Relaxed surfaces of ZnIn2S4 (P-3m1)

Miller indices refer to the conventional cell with roughly a = 3.9 Å, c = 24.7 Å. A slab's termination, or an adsorbate's site, needn't be the most stable one. Unless it was free, the lattice is the bulk crystal's, which may come from another functional.

A (0001) slab with CO added as an adsorbate (CIn12OS24Zn6), relaxed in r2SCAN+rVV10 with the first 36 atoms held:
44
Lattice="0 6.7256 0 -5.8246 3.3628 0 0 0 36.0829" pbc="T T F"
S -1.942 1.121 5.909
S -3.883 4.484 5.909
S 0 4.484 5.909
In -3.883 2.242 7.046
In 0 2.242 7.046
In -1.942 5.605 7.046
S -3.883 2.242 9.431
S 0 2.242 9.431
S -1.942 5.605 9.431
In 0 0 11.053
In -1.942 3.363 11.053
In -3.883 6.726 11.053
S -1.942 1.121 12.244
S -3.883 4.484 12.244
S 0 4.484 12.244
S -3.883 2.242 15.265
S 0 2.242 15.265
S -1.942 5.605 15.265
Zn -1.942 1.121 15.748
Zn -3.883 4.484 15.748
Zn 0 4.484 15.748
Zn -3.883 2.242 17.835
Zn 0 2.242 17.835
Zn -1.942 5.605 17.835
S -1.942 1.121 18.318
S -3.883 4.484 18.318
S 0 4.484 18.318
S -3.883 2.242 21.339
S 0 2.242 21.339
S -1.942 5.605 21.339
In 0 0 22.53
In -1.942 3.363 22.53
In -3.883 6.726 22.53
S -1.942 1.121 24.152
S -3.883 4.484 24.152
S 0 4.484 24.152
In -3.892 4.478 26.537
In -0.004 4.485 26.537
In -1.953 7.847 26.537
S -0.007 2.242 27.667
S -1.95 5.602 27.667
S -3.89 8.966 27.677
C -0.955 7.268 30.681
O -1.935 7.814 30.789
